Relaxed point defects in Ge4TeSe3 (Pmn21)

Each is one defect in a periodic cell, named by the atoms that it adds and removes. Nearby atoms may have rearranged, and its site needn't be the most stable one. Unless it was free, the lattice is the bulk crystal's, which may come from another functional.

One interstitial Te atom (Ge32Se24Te9, charge -1, atomic moments summing to 0.6 μB), loosely relaxed in r2SCAN+rVV10:
65
Lattice="0 0 -11.6422 11.429 0 -5.8211 0 -11.6308 -5.8211" pbc="T T T"
Ge 8.421 -10.012 -20.544
Te 11.343 -10.217 -20.294
Ge 5.831 -10.192 -17.592
Ge 8.637 -7.46 -17.642
Se 8.429 -10.021 -17.354
Se 11.292 -7.345 -17.447
Te 5.697 -7.154 -17.316
Se 8.488 -4.179 -17.319
Se 11.377 -1.64 -17.265
Se 2.865 -11.053 -17.003
Ge 11.393 -7.36 -14.875
Ge 8.416 -9.986 -14.765
Ge 0.129 -7.275 -14.801
Ge 8.446 -4.173 -14.727
Ge 11.382 -1.557 -14.715
Se 2.815 -7.509 -14.6
Ge 5.698 -7.055 -14.577
Ge 2.84 -4.142 -14.483
Ge 5.6 -1.185 -14.543
Te 11.301 -10.247 -14.401
Se 8.426 -7.388 -14.418
Se 5.728 -4.424 -14.382
Te 11.406 -4.443 -14.442
Se 8.521 -1.587 -14.402
Se 5.682 -10.274 -14.328
Ge 2.874 -10.102 -14.309
Ge 2.772 -7.468 -11.911
Ge 8.55 -7.436 -11.85
Ge 5.885 -10.187 -11.759
Ge 5.873 -4.391 -11.815
Ge 8.66 -1.625 -11.835
Ge 2.902 -1.844 -11.744
Ge 0.241 -10.384 -11.631
Se 2.732 -10.158 -11.59
Ge 0.157 -4.726 -11.648
Se 2.695 -4.64 -11.585
Se 8.47 -9.986 -11.499
Te 5.586 -7.222 -11.519
Se 11.075 -6.923 -11.52
Se 8.452 -4.184 -11.52
Te 5.705 -1.437 -11.47
Se 11.36 -1.375 -11.467
Se 2.56 -7.402 -9.307
Ge 2.822 -4.244 -8.974
Ge 8.474 -4.165 -8.923
Ge 11.399 -1.448 -8.93
Ge 5.926 -7.047 -8.761
Ge 5.749 -1.283 -8.703
Se 8.503 -7.372 -8.588
Se 5.843 -4.381 -8.587
Te 11.413 -4.417 -8.563
Se 8.547 -1.564 -8.558
Se 5.639 -10.204 -8.508
Se 2.832 -1.728 -8.518
Ge 2.702 -9.702 -8.419
Ge 3.389 -6.171 -7.147
Te 2.283 -8.333 -6.047
Ge 5.942 -4.322 -5.981
Ge 8.701 -1.621 -5.965
Ge 2.784 -1.651 -5.95
Ge 0.051 -4.403 -5.8
Ge 0.423 -10.664 -5.668
Te 5.619 -1.387 -5.64
Se 2.668 -4.206 -5.439
Se 2.836 -1.578 -2.664
